Relaxed structures from a DFT study of a 5-layer stack of WSe2 in AbA CaC AbA BcB CbC stacking; sites lettered from the bottom, anions in capitals

They can include metastable forms, forms that only their symmetry keeps from distorting, and reference structures, such as a clean host or a free molecule. Many lattices were held, and may come from another functional.

A free-standing sheet (10 Se and 5 W atoms), relaxed in r2SCAN+rVV10:
15
Lattice="2.8606 -1.6516 0 2.8606 1.6516 0 0 0 44" pbc="T T F"
Se 0 0 7.113
W 1.907 0 8.78
Se 0 0 10.448
Se 3.814 0 13.728
W 0 0 15.396
Se 3.814 0 17.064
Se 0 0 20.336
W 1.907 0 22.003
Se 0 0 23.671
Se 1.907 0 26.942
W 3.814 0 28.609
Se 1.907 0 30.278
Se 3.814 0 33.543
W 1.907 0 35.212
Se 3.814 0 36.878

A free-standing sheet (10 Se and 5 W atoms), relaxed in rev-vdW-DF2:
15
Lattice="2.857 -1.6495 0 2.857 1.6495 0 0 0 44" pbc="T T F"
Se 0 0 7.191
W 1.905 0 8.877
Se 0 0 10.565
Se 3.809 0 13.751
W 0 0 15.44
Se 3.809 0 17.128
Se 0 0 20.314
W 1.905 0 22.002
Se 0 0 23.691
Se 1.905 0 26.876
W 3.809 0 28.563
Se 1.905 0 30.252
Se 3.809 0 33.429
W 1.905 0 35.118
Se 3.809 0 36.804

A free-standing sheet (10 Se and 5 W atoms), relaxed in optB86b-vdW:
15
Lattice="2.855 -1.6483 0 2.855 1.6483 0 0 0 44" pbc="T T F"
Se 0 0 7.163
W 1.903 0 8.85
Se 0 0 10.539
Se 3.807 0 13.738
W 0 0 15.427
Se 3.807 0 17.116
Se 0 0 20.314
W 1.903 0 22.002
Se 0 0 23.691
Se 1.903 0 26.889
W 3.807 0 28.577
Se 1.903 0 30.267
Se 3.807 0 33.454
W 1.903 0 35.143
Se 3.807 0 36.83

A free-standing sheet (10 Se and 5 W atoms), relaxed in LDA:
15
Lattice="2.8167 -1.6262 0 2.8167 1.6262 0 0 0 44" pbc="T T F"
Se 0 0 7.47
W 1.878 0 9.141
Se 0 0 10.813
Se 3.756 0 13.896
W 0 0 15.569
Se 3.756 0 17.242
Se 0 0 20.332
W 1.878 0 22.004
Se 0 0 23.677
Se 1.878 0 26.765
W 3.756 0 28.437
Se 1.878 0 30.111
Se 3.756 0 33.175
W 1.878 0 34.849
Se 3.756 0 36.519
